Relaxed structures from a DFT study of the aqueous cleavage of the Al-O bond of Al(OH)2(H2O)-OSi(OH)3 (a cluster model of a silicate of Al) by OH⁻; 3 further explicit waters

They can include metastable forms and fragments. Learned potentials proposed many of the starting structures.

The reactants' complex (1 Al, 14 H, 11 O and 1 Si atoms, charge -1, singlet), relaxed in B3LYP-D4 in a continuum of water:
27
pbc="F F F"
O -0.82 -2.012 -2.125
Si -0.293 -0.472 -1.935
O 1.356 -0.471 -1.85
O -0.784 0.25 -3.337
O -0.904 0.238 -0.636
Al -0.93 0.348 1.109
O -1.329 1.996 1.608
O 0.724 0.044 1.696
O -2.062 -0.904 1.635
O -0.968 -3.128 0.371
O 0.353 3.505 0.033
O 1.701 -2.229 0.557
O 2.245 1.415 -0.107
H -0.939 -2.506 -1.272
H 1.743 0.254 -1.287
H -0.408 1.117 -3.545
H -2.248 2.283 1.515
H 0.902 0.173 2.638
H 1.669 2.211 -0.176
H -2.206 -1.016 2.585
H -0.01 -2.952 0.518
H -0.101 3.639 -0.812
H -0.301 3.015 0.596
H 1.803 -1.887 -0.35
H -1.42 -2.405 0.874
H 1.405 -1.426 1.059
H 1.823 0.918 0.637

The products' complex (1 Al, 14 H, 11 O and 1 Si atoms, charge -1, singlet), relaxed in B3LYP-D4 in a continuum of water:
27
pbc="F F F"
O -0.097 -1.942 3.59
Si -0.023 -1.457 2.019
O -1.311 -0.544 1.581
O 1.353 -0.603 1.813
O -0.06 -2.877 1.218
Al 0.054 2.17 -0.451
O -0.899 1.972 1.033
O -0.912 1.527 -1.781
O 1.492 1.143 -0.19
O 0.488 3.833 -0.811
O 1.886 -0.9 -1.925
O -2.255 -0.735 -1.084
O -0.236 -2.588 -1.441
H -0.01 -1.261 4.273
H -1.17 0.446 1.431
H 1.406 0.057 1.063
H -1.717 2.484 1.107
H -0.499 1.47 -2.653
H 2.337 1.606 -0.099
H 1.865 -0.532 -2.82
H 1.015 4.312 -0.157
H 0.534 -2.008 -1.662
H 1.738 -0.123 -1.323
H -1.799 0.091 -1.392
H -2.064 -0.748 -0.122
H -1.006 -1.968 -1.434
H -0.109 -2.825 0.222
